Relaxed structures from a DFT study of Ag on Al's site at the 1/2⟨110⟩ edge dislocation in Al (Fm-3m)

They can include metastable forms and reference structures, such as a clean host or a free molecule. Learned potentials proposed many of the starting structures, and made any amorphous part.

The defect in the dipole's cell (AgAl743), relaxed in PBEsol with the first 502 atoms held:
744
Lattice="44.2214 0 0 0.0733 27.8419 2.4589 0 0 9.8355" pbc="T T T"
Al 5.705 1.381 0.748
Al 17.616 1.38 0.744
Al 8.663 1.494 0.717
Al 11.652 1.538 0.703
Al 14.649 1.497 0.713
Al 26.454 0.918 0.82
Al 23.516 1.069 0.798
Al 2.763 1.239 0.775
Al 20.571 1.227 0.774
Al 23.913 7.932 0.781
Al 21.132 8.079 0.795
Al 18.395 8.247 0.841
Al 4.997 8.258 0.827
Al 7.69 8.405 0.917
Al 15.707 8.394 0.939
Al 10.361 8.413 1.019
Al 13.035 8.398 1.031
Al 7.086 3.719 1.524
Al 16.238 3.718 1.517
Al 10.112 3.793 1.476
Al 13.195 3.79 1.47
Al 25.085 3.265 1.61
Al 22.164 3.411 1.589
Al 4.118 3.578 1.564
Al 19.221 3.568 1.561
Al 25.406 10.202 1.598
Al 22.637 10.352 1.61
Al 3.505 10.539 1.625
Al 19.889 10.521 1.634
Al 28.343 17.11 1.567
Al 25.61 17.272 1.602
Al 22.864 17.443 1.628
Al 0.529 17.454 1.637
Al 3.306 17.599 1.646
Al 20.097 17.596 1.641
Al 6.101 17.719 1.649
Al 17.312 17.719 1.646
Al 8.904 17.8 1.65
Al 11.71 17.828 1.65
Al 14.514 17.8 1.649
Al 6.241 10.697 1.658
Al 17.155 10.689 1.668
Al 8.977 10.79 1.696
Al 11.7 10.8 1.716
Al 14.421 10.78 1.704
Al 11.655 6.036 2.095
Al 8.524 6.027 2.199
Al 14.783 6.018 2.173
Al 32.456 19.421 2.204
Al 35.13 19.397 2.23
Al 5.454 5.922 2.335
Al 17.883 5.912 2.322
Al 29.784 19.413 2.287
Al 37.802 19.424 2.337
Al 23.745 5.62 2.411
Al 20.845 5.761 2.386
Al 24.095 12.63 2.425
Al 21.346 12.799 2.448
Al 27.1 19.546 2.389
Al 40.5 19.578 2.42
Al 24.37 19.717 2.442
Al 1.468 26.739 2.443
Al 22.008 26.727 2.445
Al 4.394 26.88 2.424
Al 19.069 26.879 2.423
Al 7.321 27.003 2.404
Al 16.133 27.007 2.401
Al 4.802 12.976 2.467
Al 18.598 12.964 2.473
Al 7.563 13.094 2.491
Al 10.326 13.146 2.512
Al 13.083 13.143 2.515
Al 15.841 13.085 2.497
Al 43.249 19.729 2.456
Al 1.818 19.867 2.466
Al 21.592 19.866 2.459
Al 4.633 19.992 2.464
Al 18.784 19.995 2.46
Al 7.463 20.091 2.46
Al 10.297 20.148 2.455
Al 13.13 20.15 2.454
Al 15.961 20.096 2.456
Al 27.911 26.417 2.5
Al 24.955 26.569 2.469
Al 22.045 1.147 3.245
Al 4.233 1.311 3.221
Al 19.095 1.305 3.219
Al 7.181 1.444 3.191
Al 16.135 1.446 3.186
Al 10.153 1.526 3.166
Al 13.155 1.528 3.164
Al 22.517 8.003 3.244
Al 25.527 14.91 3.235
Al 24.986 0.992 3.268
Al 19.757 8.16 3.271
Al 6.349 8.34 3.325
Al 17.047 8.333 3.343
Al 22.78 15.08 3.26
Al 20.027 15.244 3.281
Al 3.373 15.255 3.282
Al 6.145 15.385 3.292
Al 17.263 15.379 3.293
Al 8.927 15.467 3.3
Al 11.709 15.494 3.305
Al 14.488 15.464 3.302
Al 26.151 21.96 3.344
Al 41.551 21.98 3.324
Al 0.233 22.114 3.297
Al 23.22 22.108 3.301
Al 3.112 22.243 3.283
Al 20.329 22.245 3.282
Al 5.983 22.359 3.272
Al 8.851 22.444 3.263
Al 14.583 22.448 3.261
Al 17.453 22.364 3.269
Al 11.717 22.477 3.258
Al 9.027 8.428 3.433
Al 38.572 21.845 3.403
Al 11.697 8.394 3.499
Al 14.37 8.41 3.452
Al 29.195 21.825 3.464
Al 32.335 21.783 3.596
Al 35.453 21.777 3.557
Al 11.652 3.796 3.923
Al 20.697 3.488 4.035
Al 17.735 3.647 4
Al 5.596 3.651 4.005
Al 8.59 3.769 3.958
Al 14.726 3.768 3.95
Al 29.711 17.058 4.007
Al 26.977 17.185 4.044
Al 23.627 3.337 4.059
Al 24.019 10.274 4.062
Al 21.261 10.434 4.079
Al 4.874 10.62 4.099
Al 18.521 10.609 4.109
Al 15.787 10.747 4.146
Al 7.609 10.757 4.136
Al 24.239 17.359 4.075
Al 43.371 17.377 4.088
Al 1.915 17.529 4.102
Al 21.483 17.522 4.095
Al 4.702 17.663 4.107
Al 18.706 17.662 4.103
Al 7.502 17.765 4.108
Al 10.307 17.821 4.109
Al 13.113 17.821 4.108
Al 15.914 17.766 4.107
Al 39.931 24.183 4.148
Al 24.828 24.307 4.126
Al 42.873 24.327 4.119
Al 1.567 24.467 4.101
Al 21.895 24.46 4.102
Al 4.472 24.598 4.084
Al 18.979 24.6 4.082
Al 7.372 24.71 4.068
Al 16.072 24.715 4.065
Al 10.271 24.779 4.057
Al 13.17 24.782 4.056
Al 10.341 10.801 4.169
Al 13.059 10.794 4.173
Al 30.812 24.04 4.214
Al 33.891 24.019 4.233
Al 27.795 24.149 4.164
Al 36.945 24.056 4.194
Al 10.096 6.039 4.586
Al 13.213 6.032 4.57
Al 6.968 5.985 4.738
Al 16.353 5.978 4.715
Al 31.12 19.407 4.694
Al 33.794 19.418 4.661
Al 36.464 19.389 4.739
Al 19.376 5.836 4.822
Al 3.973 5.853 4.828
Al 28.445 19.463 4.802
Al 39.144 19.496 4.844
Al 11.724 27.094 4.846
Al 25.187 5.554 4.878
Al 22.299 5.689 4.859
Al 25.473 12.552 4.875
Al 22.72 12.714 4.894
Al 3.424 12.899 4.914
Al 19.973 12.884 4.919
Al 6.181 13.042 4.938
Al 17.221 13.032 4.944
Al 25.742 19.634 4.881
Al 41.868 19.656 4.902
Al 0.419 19.799 4.922
Al 22.986 19.793 4.912
Al 3.223 19.931 4.925
Al 20.191 19.933 4.919
Al 6.047 20.046 4.921
Al 17.374 20.05 4.917
Al 8.88 20.126 4.916
Al 14.546 20.129 4.914
Al 11.713 20.156 4.913
Al 26.432 26.49 4.943
Al 23.481 26.648 4.915
Al 44.226 26.667 4.911
Al 2.931 26.811 4.892
Al 20.538 26.804 4.893
Al 5.857 26.946 4.872
Al 17.601 26.947 4.871
Al 8.787 27.05 4.854
Al 14.664 27.054 4.852
Al 8.945 13.128 4.961
Al 14.462 13.121 4.967
Al 11.705 13.151 4.976
Al 29.393 26.355 4.975
Al 8.663 1.494 5.635
Al 11.652 1.538 5.621
Al 14.649 1.497 5.631
Al 26.454 0.919 5.738
Al 23.516 1.069 5.716
Al 2.763 1.239 5.692
Al 20.571 1.227 5.692
Al 5.705 1.381 5.666
Al 17.616 1.38 5.662
Al 23.913 7.932 5.698
Al 21.132 8.079 5.712
Al 4.997 8.258 5.745
Al 26.903 14.833 5.681
Al 24.154 14.994 5.707
Al 1.99 15.178 5.734
Al 21.405 15.164 5.73
Al 4.758 15.325 5.746
Al 18.647 15.317 5.747
Al 1.674 22.179 5.749
Al 21.772 22.178 5.749
Al 4.548 22.304 5.736
Al 18.89 22.308 5.734
Al 7.418 22.407 5.726
Al 16.018 22.412 5.723
Al 10.284 22.468 5.719
Al 13.15 22.47 5.718
Al 18.395 8.247 5.759
Al 7.69 8.405 5.835
Al 7.536 15.433 5.756
Al 15.876 15.428 5.757
Al 10.318 15.488 5.762
Al 13.099 15.486 5.763
Al 27.652 21.885 5.85
Al 40.076 21.911 5.812
Al 24.678 22.036 5.776
Al 43.008 22.048 5.767
Al 10.361 8.413 5.937
Al 13.035 8.397 5.948
Al 15.707 8.394 5.856
Al 37.025 21.797 5.938
Al 30.769 21.792 6.005
Al 33.892 21.778 6.059
Al 7.086 3.719 6.442
Al 16.238 3.718 6.435
Al 10.112 3.792 6.393
Al 13.195 3.789 6.388
Al 25.085 3.265 6.528
Al 22.164 3.411 6.507
Al 4.118 3.578 6.481
Al 19.221 3.568 6.479
Al 25.406 10.202 6.516
Al 22.637 10.352 6.528
Al 3.505 10.539 6.543
Al 28.343 17.11 6.485
Al 25.61 17.272 6.52
Al 22.864 17.443 6.545
Al 20.435 24.532 6.55
Al 5.922 24.658 6.534
Al 17.525 24.662 6.532
Al 8.822 24.752 6.52
Al 11.72 24.79 6.514
Al 14.621 24.756 6.518
Al 19.889 10.521 6.552
Al 6.241 10.697 6.576
Al 17.155 10.689 6.586
Al 8.977 10.79 6.614
Al 11.7 10.8 6.634
Al 14.421 10.78 6.622
Al 0.529 17.454 6.555
Al 3.306 17.599 6.564
Al 20.097 17.596 6.559
Al 6.101 17.719 6.567
Al 17.312 17.719 6.564
Al 8.904 17.8 6.567
Al 11.71 17.828 6.567
Al 14.514 17.8 6.566
Al 29.296 24.082 6.648
Al 38.444 24.113 6.628
Al 26.307 24.227 6.601
Al 41.407 24.255 6.591
Al 0.112 24.398 6.568
Al 23.359 24.385 6.572
Al 3.02 24.534 6.551
Al 32.348 24.023 6.691
Al 35.428 24.026 6.677
Al 11.655 6.036 7.013
Al 8.525 6.027 7.116
Al 14.782 6.018 7.09
Al 32.456 19.421 7.122
Al 35.13 19.397 7.148
Al 17.883 5.912 7.24
Al 29.784 19.413 7.205
Al 23.745 5.62 7.328
Al 20.845 5.761 7.304
Al 5.454 5.922 7.253
Al 24.095 12.63 7.343
Al 37.801 19.424 7.254
Al 27.1 19.546 7.307
Al 40.499 19.578 7.338
Al 4.394 26.88 7.342
Al 19.069 26.879 7.341
Al 7.321 27.003 7.321
Al 16.133 27.007 7.319
Al 10.255 27.081 7.307
Al 13.195 27.084 7.307
Al 21.346 12.799 7.365
Al 4.802 12.976 7.385
Al 18.598 12.964 7.391
Al 7.563 13.094 7.408
Al 10.326 13.146 7.43
Al 13.083 13.143 7.433
Al 15.841 13.085 7.415
Al 24.37 19.717 7.36
Al 43.249 19.729 7.374
Al 1.818 19.867 7.383
Al 21.592 19.866 7.376
Al 4.633 19.992 7.382
Al 18.784 19.995 7.377
Al 7.463 20.091 7.377
Al 10.297 20.148 7.373
Al 13.13 20.15 7.372
Al 15.961 20.096 7.374
Al 27.911 26.417 7.418
Al 24.955 26.569 7.387
Al 1.468 26.739 7.361
Al 22.008 26.727 7.363
Al 4.233 1.311 8.139
Al 19.095 1.305 8.136
Al 7.181 1.444 8.108
Al 16.135 1.446 8.104
Al 10.153 1.526 8.083
Al 13.154 1.528 8.081
Al 24.986 0.992 8.185
Al 22.045 1.147 8.163
Al 22.518 8.003 8.161
Al 19.757 8.159 8.188
Al 6.349 8.34 8.242
Al 25.527 14.91 8.153
Al 22.78 15.08 8.178
Al 20.027 15.244 8.198
Al 3.373 15.255 8.199
Al 6.145 15.385 8.21
Al 17.263 15.379 8.211
Al 8.927 15.467 8.218
Al 11.709 15.494 8.223
Al 14.488 15.464 8.22
Al 41.551 21.98 8.242
Al 0.233 22.114 8.215
Al 23.22 22.108 8.219
Al 3.112 22.243 8.201
Al 20.329 22.245 8.2
Al 5.983 22.359 8.19
Al 8.851 22.444 8.18
Al 14.583 22.448 8.178
Al 17.453 22.364 8.187
Al 11.717 22.477 8.176
Al 17.047 8.334 8.26
Al 38.571 21.845 8.321
Al 26.151 21.96 8.262
Al 9.026 8.428 8.35
Al 11.697 8.394 8.416
Al 14.37 8.41 8.369
Al 29.195 21.825 8.382
Al 32.335 21.783 8.514
Al 35.454 21.777 8.475
Al 11.652 3.796 8.841
Al 17.735 3.647 8.917
Al 5.597 3.651 8.922
Al 8.59 3.769 8.875
Al 14.726 3.768 8.867
Al 29.711 17.058 8.924
Al 23.627 3.337 8.976
Al 20.697 3.488 8.953
Al 24.019 10.274 8.979
Al 21.261 10.434 8.996
Al 4.874 10.62 9.017
Al 18.522 10.609 9.026
Al 26.977 17.185 8.961
Al 24.239 17.359 8.993
Al 43.371 17.377 9.005
Al 1.915 17.529 9.019
Al 21.483 17.522 9.012
Al 4.702 17.663 9.024
Al 18.706 17.662 9.021
Al 7.502 17.765 9.025
Al 10.307 17.821 9.026
Al 13.113 17.821 9.025
Al 15.914 17.766 9.024
Al 24.828 24.307 9.044
Al 42.874 24.327 9.037
Al 1.567 24.467 9.018
Al 21.895 24.46 9.019
Al 4.472 24.598 9.001
Al 18.979 24.6 8.999
Al 7.372 24.71 8.985
Al 16.072 24.715 8.983
Al 10.271 24.779 8.975
Al 13.17 24.782 8.974
Al 15.787 10.747 9.063
Al 7.609 10.757 9.053
Al 10.341 10.801 9.086
Al 13.059 10.794 9.09
Al 30.812 24.04 9.132
Al 27.795 24.149 9.081
Al 36.945 24.057 9.111
Al 39.931 24.182 9.066
Al 33.891 24.019 9.151
Al 10.095 6.039 9.503
Al 13.213 6.032 9.488
Al 16.352 5.978 9.631
Al 31.12 19.407 9.612
Al 33.794 19.418 9.578
Al 19.376 5.836 9.739
Al 3.973 5.853 9.745
Al 6.968 5.985 9.654
Al 36.464 19.389 9.656
Al 28.445 19.463 9.719
Al 25.187 5.554 9.795
Al 22.299 5.689 9.777
Al 25.473 12.552 9.792
Al 22.72 12.714 9.812
Al 3.424 12.899 9.832
Al 19.973 12.884 9.837
Al 39.145 19.496 9.761
Al 25.742 19.634 9.798
Al 41.868 19.656 9.819
Al 0.419 19.799 9.839
Al 22.986 19.793 9.829
Al 3.223 19.932 9.842
Al 20.191 19.933 9.836
Al 6.047 20.046 9.838
Al 17.374 20.05 9.834
Al 8.88 20.126 9.833
Al 14.546 20.129 9.831
Al 11.713 20.156 9.83
Al 23.481 26.648 9.833
Al 44.226 26.667 9.828
Al 2.931 26.811 9.81
Al 20.538 26.804 9.81
Al 5.857 26.946 9.79
Al 17.601 26.948 9.788
Al 8.787 27.05 9.771
Al 11.724 27.094 9.764
Al 14.664 27.054 9.77
Al 6.181 13.042 9.855
Al 17.221 13.032 9.861
Al 8.945 13.128 9.878
Al 14.462 13.122 9.884
Al 11.705 13.151 9.893
Al 29.393 26.355 9.893
Al 26.432 26.49 9.86
Al 26.903 14.833 10.599
Al 24.154 14.994 10.624
Al 21.405 15.164 10.648
Al 7.418 22.407 10.643
Al 16.018 22.412 10.64
Al 10.284 22.468 10.636
Al 13.15 22.47 10.635
Al 1.99 15.178 10.651
Al 4.758 15.325 10.664
Al 18.647 15.317 10.664
Al 7.536 15.433 10.673
Al 15.876 15.428 10.674
Al 10.318 15.488 10.68
Al 13.099 15.486 10.681
Al 40.076 21.911 10.729
Al 24.677 22.036 10.693
Al 43.008 22.048 10.684
Al 1.674 22.179 10.666
Al 21.772 22.178 10.667
Al 4.548 22.304 10.654
Al 18.89 22.308 10.651
Al 27.652 21.885 10.767
Al 30.769 21.792 10.922
Al 37.025 21.797 10.855
Al 33.892 21.778 10.976
Al 17.525 24.662 11.449
Al 8.822 24.751 11.437
Al 11.72 24.79 11.431
Al 14.621 24.756 11.435
Al 38.444 24.113 11.545
Al 26.307 24.227 11.519
Al 41.407 24.255 11.508
Al 0.112 24.398 11.485
Al 23.359 24.385 11.489
Al 3.02 24.534 11.468
Al 20.435 24.532 11.468
Al 5.922 24.658 11.452
Al 32.348 24.023 11.608
Al 35.428 24.026 11.594
Al 29.296 24.082 11.565
Al 10.255 27.081 12.225
Al 13.195 27.084 12.224
Al 29.39 0.795 0.84
Al 38.201 0.824 0.836
Al 41.13 0.952 0.813
Al 44.054 1.094 0.794
Al 29.548 7.709 0.783
Al 32.382 7.662 0.788
Al 35.21 7.67 0.78
Al 38.051 7.734 0.774
Al 26.724 7.806 0.781
Al 40.874 7.839 0.777
Al 43.691 7.965 0.773
Al 2.254 8.105 0.787
Al 32.326 0.726 0.852
Al 35.269 0.739 0.852
Al 31.076 17.03 1.533
Al 33.795 17.016 1.525
Al 36.522 17.033 1.549
Al 33.791 3.02 1.643
Al 27.993 3.138 1.628
Al 30.895 3.051 1.639
Al 36.697 3.076 1.64
Al 39.603 3.167 1.621
Al 42.501 3.298 1.603
Al 1.189 3.435 1.588
Al 30.992 10.008 1.592
Al 33.79 9.991 1.588
Al 36.603 10.029 1.585
Al 28.193 10.083 1.594
Al 39.412 10.114 1.59
Al 42.199 10.233 1.596
Al 0.752 10.38 1.606
Al 39.258 17.137 1.587
Al 41.996 17.297 1.618
Al 32.364 5.342 2.439
Al 35.221 5.343 2.437
Al 29.494 5.392 2.434
Al 38.102 5.413 2.43
Al 26.625 5.492 2.426
Al 40.966 5.527 2.42
Al 43.844 5.652 2.406
Al 2.513 5.784 2.388
Al 32.405 12.326 2.396
Al 35.187 12.33 2.397
Al 29.627 12.376 2.401
Al 37.969 12.393 2.404
Al 26.855 12.482 2.41
Al 40.745 12.507 2.415
Al 43.511 12.657 2.428
Al 2.047 12.819 2.445
Al 30.879 26.308 2.528
Al 33.878 26.278 2.536
Al 36.865 26.331 2.52
Al 39.821 26.451 2.488
Al 42.761 26.594 2.462
Al 1.298 1.166 3.244
Al 30.958 7.679 3.244
Al 33.788 7.659 3.245
Ag 36.629 7.688 3.245
Al 28.134 7.753 3.241
Al 39.471 7.784 3.238
Al 25.316 7.866 3.239
Al 42.291 7.901 3.234
Al 0.867 8.034 3.238
Al 31.039 14.688 3.189
Al 33.797 14.666 3.183
Al 36.557 14.694 3.199
Al 28.28 14.768 3.211
Al 39.321 14.79 3.223
Al 42.079 14.937 3.247
Al 33.799 0.721 3.312
Al 30.857 0.751 3.306
Al 36.736 0.778 3.303
Al 27.922 0.851 3.29
Al 39.665 0.884 3.283
Al 42.593 1.022 3.262
Al 3.632 8.179 3.26
Al 0.612 15.099 3.267
Al 2.65 3.506 4.036
Al 32.397 9.991 4.05
Al 35.198 10.006 4.05
Al 32.438 17.019 3.984
Al 35.156 17.017 3.992
Al 37.889 17.073 4.027
Al 32.347 3.029 4.101
Al 35.246 3.044 4.1
Al 29.447 3.09 4.093
Al 38.147 3.121 4.088
Al 26.54 3.199 4.078
Al 41.049 3.232 4.071
Al 43.953 3.367 4.054
Al 29.591 10.041 4.053
Al 26.798 10.138 4.054
Al 38.01 10.07 4.051
Al 40.804 10.168 4.053
Al 43.59 10.306 4.06
Al 2.131 10.459 4.072
Al 40.625 17.215 4.063
Al 33.788 5.335 4.901
Al 28.061 5.439 4.89
Al 30.931 5.361 4.897
Al 36.662 5.373 4.902
Al 39.541 5.467 4.887
Al 42.404 5.59 4.873
Al 1.064 5.718 4.858
Al 31.014 12.345 4.857
Al 33.792 12.328 4.854
Al 28.239 12.424 4.864
Al 36.578 12.356 4.855
Al 39.363 12.451 4.868
Al 42.132 12.581 4.879
Al 0.67 12.739 4.894
Al 41.292 26.522 4.933
Al 32.376 26.282 4.994
Al 35.378 26.294 4.99
Al 38.345 26.384 4.963
Al 32.418 14.67 5.642
Al 35.176 14.675 5.647
Al 41.128 0.953 5.731
Al 44.054 1.094 5.712
Al 29.548 7.711 5.704
Al 32.381 7.663 5.703
Al 35.21 7.672 5.71
Al 38.052 7.736 5.704
Al 26.724 7.806 5.698
Al 40.875 7.84 5.692
Al 43.691 7.967 5.694
Al 2.254 8.105 5.704
Al 29.66 14.72 5.658
Al 37.939 14.735 5.669
Al 40.701 14.858 5.694
Al 43.455 15.017 5.716
Al 32.328 0.727 5.769
Al 35.268 0.739 5.767
Al 29.39 0.795 5.758
Al 38.202 0.824 5.751
Al 33.795 17.015 6.443
Al 27.995 3.14 6.545
Al 39.597 3.172 6.54
Al 42.499 3.298 6.521
Al 1.187 3.436 6.504
Al 30.993 10.009 6.509
Al 33.798 9.989 6.505
Al 36.603 10.028 6.514
Al 28.192 10.084 6.513
Al 39.406 10.111 6.507
Al 42.199 10.234 6.513
Al 0.753 10.382 6.524
Al 31.076 17.03 6.451
Al 36.521 17.032 6.466
Al 39.258 17.136 6.505
Al 41.996 17.297 6.536
Al 33.798 3.027 6.562
Al 30.898 3.052 6.556
Al 36.696 3.068 6.558
Al 38.099 5.422 7.347
Al 26.625 5.492 7.343
Al 40.971 5.527 7.338
Al 43.844 5.653 7.324
Al 2.513 5.785 7.305
Al 32.404 12.325 7.314
Al 35.186 12.334 7.311
Al 29.626 12.376 7.319
Al 37.97 12.396 7.318
Al 26.855 12.482 7.328
Al 40.747 12.507 7.333
Al 43.513 12.657 7.346
Al 32.361 5.342 7.358
Al 29.496 5.394 7.353
Al 35.228 5.354 7.355
Al 2.047 12.819 7.363
Al 30.879 26.309 7.447
Al 36.865 26.331 7.437
Al 39.822 26.45 7.406
Al 42.761 26.594 7.38
Al 33.877 26.277 7.455
Al 31.04 14.686 8.108
Al 33.796 14.667 8.1
Al 36.557 14.696 8.115
Al 28.281 14.767 8.129
Al 39.321 14.791 8.14
Al 33.797 0.722 8.23
Al 30.859 0.753 8.224
Al 36.736 0.775 8.222
Al 27.923 0.852 8.207
Al 39.666 0.885 8.202
Al 42.59 1.023 8.18
Al 1.296 1.167 8.161
Al 30.96 7.68 8.163
Al 33.79 7.659 8.163
Al 36.631 7.697 8.159
Al 28.133 7.753 8.159
Al 39.47 7.784 8.155
Al 25.316 7.866 8.156
Al 42.289 7.901 8.151
Al 0.868 8.034 8.155
Al 3.632 8.178 8.179
Al 42.077 14.935 8.165
Al 0.611 15.098 8.185
Al 32.437 17.02 8.902
Al 35.156 17.016 8.91
Al 37.89 17.073 8.945
Al 32.346 3.031 9.018
Al 35.245 3.04 9.022
Al 29.445 3.09 9.01
Al 38.148 3.116 9.01
Al 26.541 3.198 8.996
Al 41.049 3.234 8.988
Al 43.954 3.367 8.971
Al 2.65 3.506 8.953
Al 29.591 10.04 8.97
Al 32.392 9.991 8.967
Al 35.199 9.996 8.968
Al 26.798 10.138 8.972
Al 38.006 10.059 8.969
Al 40.806 10.168 8.97
Al 43.589 10.305 8.977
Al 2.131 10.459 8.991
Al 40.626 17.216 8.981
Al 33.796 5.339 9.82
Al 28.06 5.437 9.807
Al 30.93 5.361 9.816
Al 36.663 5.375 9.805
Al 39.531 5.47 9.806
Al 42.404 5.589 9.791
Al 1.065 5.718 9.775
Al 31.015 12.344 9.775
Al 33.796 12.321 9.77
Al 28.24 12.422 9.782
Al 36.578 12.361 9.773
Al 39.358 12.444 9.784
Al 42.13 12.579 9.798
Al 0.669 12.737 9.813
Al 32.375 26.282 9.912
Al 35.377 26.295 9.908
Al 38.345 26.386 9.881
Al 41.293 26.521 9.85
Al 29.66 14.719 10.576
Al 32.418 14.669 10.56
Al 35.176 14.675 10.566
Al 37.94 14.735 10.588
Al 40.7 14.858 10.612
Al 43.454 15.017 10.634
